Relaxed point defects in Hf3BN2 (Immm)

Each is one defect in a periodic cell, named by the atoms that it adds and removes. Nearby atoms may have rearranged, and its site needn't be the most stable one. Unless it was free, the lattice is the bulk crystal's, which may come from another functional.

Mn in place of one Hf atom (B9Hf26MnN18, net moment 2.7 μB), relaxed in PBEsol:
54
Lattice="4.8805 6.8633 4.8785 -4.8805 6.8633 4.8785 -4.8805 -6.8633 4.8785" pbc="T T T"
Hf -1.61 2.269 1.673
N -3.235 -2.282 3.266
N -3.239 2.286 3.266
N 0.005 2.334 3.274
Mn 0.004 0.119 3.491
B -1.555 0.008 4.844
B -4.876 -4.577 4.887
Hf -1.607 2.297 4.87
Hf 1.616 2.297 4.87
B -4.876 4.579 4.885
B -1.626 4.578 4.881
B 1.636 4.578 4.881
Hf -4.876 6.864 4.944
N -3.245 -2.29 6.485
Hf -3.23 -0.002 6.502
N -3.247 2.291 6.488
N 0.005 2.292 6.495
Hf 0.005 4.583 6.54
N -3.229 6.864 6.477
N 0.005 6.864 6.491
N 3.239 6.864 6.477
Hf 0.005 9.147 6.536
Hf -6.485 4.599 6.555
Hf -3.267 4.599 6.555
Hf -3.261 9.133 6.552
Hf -4.876 -2.271 8.087
Hf -1.624 -2.28 8.099
N -4.876 -0.007 8.121
Hf -4.876 2.26 8.085
Hf -1.626 2.284 8.101
N -4.876 4.487 8.139
N -1.637 4.581 8.144
Hf -1.642 6.865 8.08
Hf 1.651 6.865 8.08
N -1.633 9.149 8.144
N -8.13 0.001 8.15
N -1.622 0.001 8.15
Hf -6.497 0 9.747
Hf -3.254 0 9.747
Hf -6.475 4.573 9.735
Hf -3.277 4.573 9.735
B -3.316 6.871 9.722
B 0.005 6.863 9.735
B -6.506 2.288 9.759
B -3.245 2.288 9.759
Hf 0.005 4.576 9.751
Hf 0.005 9.153 9.751
N -4.876 4.577 11.367
N -1.626 4.573 11.363
Hf -4.876 6.867 11.445
Hf -1.641 6.861 11.38
N -1.624 9.154 11.366
Hf -3.248 4.583 12.978
Hf -3.246 9.147 12.979
